Relaxed crystal structures

Ba2CuAs (R-3m), relaxed in r2SCAN:
{"group": "R-3m", "cell": {"a": 4.814, "c": 22.817}, "sites": [["As", "3a", 0, 0, 0], ["Cu", "3b", 0, 0, 0.5], ["Ba", "6c", 0, 0, 0.2585]]}

BiCuO2 (R-3m), relaxed in r2SCAN:
{"group": "R-3m", "cell": {"a": 3.719, "c": 17.23}, "sites": [["Bi", "3a", 0, 0, 0], ["Cu", "3b", 0, 0, 0.5], ["O", "6c", 0, 0, 0.3955]]}
